Relaxed structures: KIrTe2

In KIrTe2, a fraction x of the Te atoms was replaced by Se. Every composition used one cell of 8 atoms with 4 of these sites, and the atoms and the lattice relaxed.

KIrTe2 (C2/m), relaxed in r2SCAN (VASP):
{"group": "C2/m", "cell": {"a": 7.125, "b": 4.115, "c": 8.056, "beta": 107.15}, "sites": [["Ir", "2d", 0, 0.5, 0.5], ["K", "2a", 0, 0, 0], ["Te", "4i", 0.2224, 0, 0.6673]]}

KIrTe2 (C2/m), relaxed in PBEsol (ABINIT):
{"group": "C2/m", "cell": {"a": 7.133, "b": 4.12, "c": 7.927, "beta": 107.46}, "sites": [["Ir", "2d", 0, 0.5, 0.5], ["K", "2a", 0, 0, 0], ["Te", "4i", 0.2223, 0, 0.6668]]}

K2Ir2Te3Se (Cm), relaxed in PBEsol (ABINIT):
{"group": "Cm", "cell": {"a": 14.971, "b": 4.066, "c": 7.029, "beta": 98.79}, "sites": [["Ir", "2a", 0.2527, 0, 0.7552], ["Ir", "2a", 0.2554, 0.5, 0.2467], ["K", "2a", 0.4868, 0.5, 0.0118], ["K", "2a", 0.4974, 0, 0.4858], ["Se", "2a", 0.3314, 0, 0.1072], ["Te", "2a", 0.1648, 0.5, 0.8902], ["Te", "2a", 0.172, 0, 0.3888], ["Te", "2a", 0.3396, 0.5, 0.6143]]}

KIrTeSe (C2/m), relaxed in PBEsol (ABINIT):
{"group": "C2/m", "cell": {"a": 14.599, "b": 4.004, "c": 6.908, "beta": 97.94}, "sites": [["Ir", "2b", 0, 0.5, 0], ["Ir", "2c", 0, 0, 0.5], ["K", "4i", 0.2377, 0.5, 0.7717], ["Se", "4i", 0.0753, 0, 0.8555], ["Te", "4i", 0.0922, 0.5, 0.3607]]}

K2Ir2TeSe3 (Cm), relaxed in PBEsol (ABINIT):
{"group": "Cm", "cell": {"a": 14.336, "b": 3.941, "c": 6.819, "beta": 98.72}, "sites": [["Ir", "2a", 0.2528, 0, 0.7571], ["Ir", "2a", 0.2559, 0.5, 0.2475], ["K", "2a", 0.4858, 0, 0.5035], ["K", "2a", 0.4969, 0.5, 0.9852], ["Se", "2a", 0.1736, 0.5, 0.8956], ["Se", "2a", 0.3318, 0.5, 0.6129], ["Se", "2a", 0.3396, 0, 0.1105], ["Te", "2a", 0.1636, 0, 0.3877]]}

KIrSe2 (R-3m), relaxed in PBEsol (ABINIT):
{"group": "R-3m", "cell": {"a": 3.877, "c": 20.691}, "sites": [["Ir", "3b", 0, 0, 0.5], ["K", "3a", 0, 0, 0], ["Se", "6c", 0, 0, 0.2225]]}
